Relaxed structures from a DFT study of HCl adsorbed on Si-terminated C54-TiSi2(111)

They can include metastable forms and reference structures, such as a clean host or a free molecule. Learned potentials proposed many of the starting structures, and made any amorphous part.

A slab (ClHSi48Ti24), relaxed in rev-vdW-DF2 with the first 30 atoms held:
74
Lattice="11.8869 0 0 -3.2621 11.4608 0 0 0 22.5" pbc="T T F"
Si 0.07 2.651 6
Si 6.014 2.651 6
Si 2.945 6.471 6
Si 8.889 6.471 6
Si -0.123 10.292 6
Si 5.82 10.292 6
Si 3.042 1.896 6.934
Si 8.986 1.896 6.934
Si -0.026 5.716 6.934
Si 5.917 5.716 6.934
Si 2.849 9.536 6.934
Si 8.792 9.536 6.934
Ti 5.072 0.384 7.256
Ti 11.016 0.384 7.256
Ti 2.004 4.204 7.256
Ti 7.947 4.204 7.256
Ti -1.065 8.024 7.256
Ti 4.879 8.024 7.256
Ti -0.968 3.448 8.19
Ti 4.975 3.448 8.19
Ti 1.907 7.269 8.19
Ti 7.85 7.269 8.19
Ti -1.162 11.089 8.19
Ti 4.782 11.089 8.19
Si 1.062 1.936 8.512
Si 7.005 1.936 8.512
Si 3.937 5.757 8.512
Si 9.88 5.757 8.512
Si 0.868 9.577 8.512
Si 6.812 9.577 8.512
Si 3.996 1.211 9.457
Si 9.942 1.21 9.458
Si 0.929 5.031 9.459
Si 6.871 5.031 9.457
Si -2.14 8.851 9.459
Si 3.803 8.851 9.458
Si 2.921 3.452 9.735
Si 8.863 3.45 9.733
Si -0.148 7.273 9.735
Si 5.796 7.273 9.736
Si 2.726 11.094 9.735
Si 8.671 11.093 9.736
Si -0.048 2.703 10.538
Si 5.895 2.704 10.544
Si 2.825 6.524 10.538
Si 8.767 6.522 10.535
Si -0.242 10.344 10.538
Si 5.702 10.341 10.538
Ti 1.993 1.185 11.129
Ti 7.937 1.181 11.123
Ti -1.079 5.004 11.131
Ti 4.867 5.006 11.127
Ti 1.799 8.825 11.129
Ti 7.742 8.823 11.129
Ti 10.869 0.45 11.9
Ti 4.926 0.45 11.899
Ti 1.859 4.269 11.9
Ti 7.798 4.268 11.894
Ti -1.211 8.089 11.9
Ti 4.731 8.09 11.9
Si 9.75 2.75 12.257
Si 3.814 2.753 12.26
Si 0.74 6.571 12.26
Si 6.682 6.57 12.267
Si -2.329 10.392 12.262
Si 3.614 10.392 12.262
Si 0.193 2.612 12.899
Si 6.15 2.592 12.903
Si 3.075 6.426 12.898
Si 9.014 6.429 12.895
Si 0.006 10.247 12.897
Si 5.948 10.249 12.898
H 7.598 3.587 14.77
Cl 8.258 3.929 15.857

A slab (ClHSi48Ti24), relaxed in rev-vdW-DF2 with the first 30 atoms held:
74
Lattice="11.8869 0 0 -3.2621 11.4608 0 0 0 22.5" pbc="T T F"
Si 0.07 2.651 6
Si 6.014 2.651 6
Si 2.945 6.471 6
Si 8.889 6.471 6
Si -0.123 10.292 6
Si 5.82 10.292 6
Si 3.042 1.896 6.934
Si 8.986 1.896 6.934
Si -0.026 5.716 6.934
Si 5.917 5.716 6.934
Si 2.849 9.536 6.934
Si 8.792 9.536 6.934
Ti 5.072 0.384 7.256
Ti 11.016 0.384 7.256
Ti 2.004 4.204 7.256
Ti 7.947 4.204 7.256
Ti -1.065 8.024 7.256
Ti 4.879 8.024 7.256
Ti -0.968 3.448 8.19
Ti 4.975 3.448 8.19
Ti 1.907 7.269 8.19
Ti 7.85 7.269 8.19
Ti -1.162 11.089 8.19
Ti 4.782 11.089 8.19
Si 1.062 1.936 8.512
Si 7.005 1.936 8.512
Si 3.937 5.757 8.512
Si 9.88 5.757 8.512
Si 0.868 9.577 8.512
Si 6.812 9.577 8.512
Si 3.997 1.211 9.459
Si 9.941 1.211 9.458
Si 0.929 5.031 9.458
Si 6.871 5.03 9.458
Si -2.139 8.852 9.46
Si 3.804 8.853 9.457
Si 2.92 3.453 9.734
Si 8.864 3.453 9.736
Si -0.15 7.272 9.734
Si 5.795 7.273 9.735
Si 2.727 11.094 9.735
Si 8.669 11.093 9.735
Si -0.05 2.702 10.537
Si 5.894 2.702 10.538
Si 2.829 6.526 10.537
Si 8.768 6.522 10.536
Si -0.243 10.344 10.539
Si 5.701 10.344 10.538
Ti 1.992 1.184 11.129
Ti 7.936 1.185 11.129
Ti -1.076 5.003 11.126
Ti 4.866 5.004 11.127
Ti 1.8 8.826 11.126
Ti 7.742 8.824 11.13
Ti 4.924 0.449 11.9
Ti 10.868 0.451 11.901
Ti 1.858 4.27 11.898
Ti 7.797 4.271 11.898
Ti -1.212 8.088 11.902
Ti 4.729 8.093 11.898
Si 3.807 2.751 12.261
Si 9.749 2.755 12.266
Si 0.744 6.578 12.251
Si 6.674 6.571 12.264
Si -2.33 10.391 12.261
Si 3.613 10.394 12.263
Si 0.193 2.616 12.897
Si 6.141 2.607 12.897
Si 3.077 6.424 12.898
Si 9.002 6.437 12.895
Si 0.005 10.245 12.899
Si 5.948 10.249 12.898
H -0.395 5.896 14.591
Cl -0.551 5.378 15.782

A slab (ClHSi48Ti24), relaxed in rev-vdW-DF2 with the first 30 atoms held:
74
Lattice="11.8869 0 0 -3.2621 11.4608 0 0 0 22.5" pbc="T T F"
Si 0.07 2.651 6
Si 6.014 2.651 6
Si 2.945 6.471 6
Si 8.889 6.471 6
Si -0.123 10.292 6
Si 5.82 10.292 6
Si 3.042 1.896 6.934
Si 8.986 1.896 6.934
Si -0.026 5.716 6.934
Si 5.917 5.716 6.934
Si 2.849 9.536 6.934
Si 8.792 9.536 6.934
Ti 5.072 0.384 7.256
Ti 11.016 0.384 7.256
Ti 2.004 4.204 7.256
Ti 7.947 4.204 7.256
Ti -1.065 8.024 7.256
Ti 4.879 8.024 7.256
Ti -0.968 3.448 8.19
Ti 4.975 3.448 8.19
Ti 1.907 7.269 8.19
Ti 7.85 7.269 8.19
Ti -1.162 11.089 8.19
Ti 4.782 11.089 8.19
Si 1.062 1.936 8.512
Si 7.005 1.936 8.512
Si 3.937 5.757 8.512
Si 9.88 5.757 8.512
Si 0.868 9.577 8.512
Si 6.812 9.577 8.512
Si 3.997 1.212 9.457
Si 9.941 1.21 9.459
Si 0.928 5.031 9.458
Si 6.873 5.031 9.458
Si -2.139 8.851 9.459
Si 3.804 8.852 9.457
Si 2.92 3.454 9.735
Si 8.864 3.452 9.735
Si -0.148 7.271 9.733
Si 5.795 7.272 9.737
Si 2.726 11.094 9.732
Si 8.67 11.092 9.736
Si -0.049 2.702 10.538
Si 5.895 2.702 10.538
Si 2.826 6.526 10.544
Si 8.769 6.522 10.538
Si -0.244 10.346 10.538
Si 5.701 10.341 10.54
Ti 1.992 1.185 11.128
Ti 7.936 1.183 11.129
Ti -1.076 5.004 11.128
Ti 4.868 5.004 11.126
Ti 1.796 8.827 11.121
Ti 7.743 8.823 11.131
Ti 4.924 0.45 11.897
Ti 10.869 0.445 11.901
Ti 1.857 4.267 11.9
Ti 7.8 4.27 11.899
Ti -1.205 8.087 11.9
Ti 4.729 8.087 11.9
Si 3.618 10.392 12.249
Si 3.809 2.75 12.261
Si 9.752 2.75 12.261
Si 0.751 6.57 12.255
Si 6.681 6.571 12.266
Si -2.323 10.39 12.261
Si 0.2 2.604 12.898
Si 6.143 2.606 12.897
Si 3.096 6.393 12.904
Si 9.017 6.43 12.897
Si 0.015 10.239 12.9
Si 5.948 10.243 12.9
H 2.833 8.357 14.605
Cl 2.457 9.004 15.682

A slab (ClHSi48Ti24), relaxed in rev-vdW-DF2 with the first 30 atoms held:
74
Lattice="11.8869 0 0 -3.2621 11.4608 0 0 0 22.5" pbc="T T F"
Si 0.07 2.651 6
Si 6.014 2.651 6
Si 2.945 6.471 6
Si 8.889 6.471 6
Si -0.123 10.292 6
Si 5.82 10.292 6
Si 3.042 1.896 6.934
Si 8.986 1.896 6.934
Si -0.026 5.716 6.934
Si 5.917 5.716 6.934
Si 2.849 9.536 6.934
Si 8.792 9.536 6.934
Ti 5.072 0.384 7.256
Ti 11.016 0.384 7.256
Ti 2.004 4.204 7.256
Ti 7.947 4.204 7.256
Ti -1.065 8.024 7.256
Ti 4.879 8.024 7.256
Ti -0.968 3.448 8.19
Ti 4.975 3.448 8.19
Ti 1.907 7.269 8.19
Ti 7.85 7.269 8.19
Ti -1.162 11.089 8.19
Ti 4.782 11.089 8.19
Si 1.062 1.936 8.512
Si 7.005 1.936 8.512
Si 3.937 5.757 8.512
Si 9.88 5.757 8.512
Si 0.868 9.577 8.512
Si 6.812 9.577 8.512
Si 3.998 1.21 9.459
Si 9.941 1.211 9.457
Si 0.929 5.03 9.459
Si 6.872 5.032 9.457
Si -2.139 8.851 9.458
Si 3.803 8.851 9.458
Si 2.92 3.452 9.735
Si 8.863 3.454 9.732
Si -0.148 7.272 9.735
Si 5.795 7.274 9.735
Si 2.727 11.091 9.733
Si 8.67 11.092 9.737
Si -0.049 2.7 10.54
Si 5.893 2.705 10.538
Si 2.825 6.523 10.538
Si 8.77 6.522 10.538
Si -0.243 10.342 10.538
Si 5.701 10.347 10.544
Ti 1.993 1.183 11.131
Ti 7.933 1.187 11.121
Ti -1.076 5.003 11.129
Ti 4.867 5.005 11.128
Ti 1.799 8.825 11.128
Ti 7.743 8.824 11.126
Ti 4.932 0.447 11.9
Ti 10.865 0.446 11.9
Ti 1.857 4.266 11.901
Ti 7.799 4.27 11.897
Ti -1.212 8.09 11.899
Ti 4.732 8.088 11.9
Si 9.754 2.752 12.249
Si 3.814 2.75 12.261
Si 0.74 6.571 12.261
Si 6.684 6.57 12.261
Si -2.331 10.391 12.266
Si 3.626 10.39 12.255
Si 0.198 2.603 12.9
Si 6.151 2.598 12.899
Si 3.075 6.424 12.897
Si 9.018 6.426 12.897
Si 5.97 10.214 12.904
Si 0.005 10.25 12.897
H 8.956 0.718 14.602
Cl 8.574 1.361 15.68
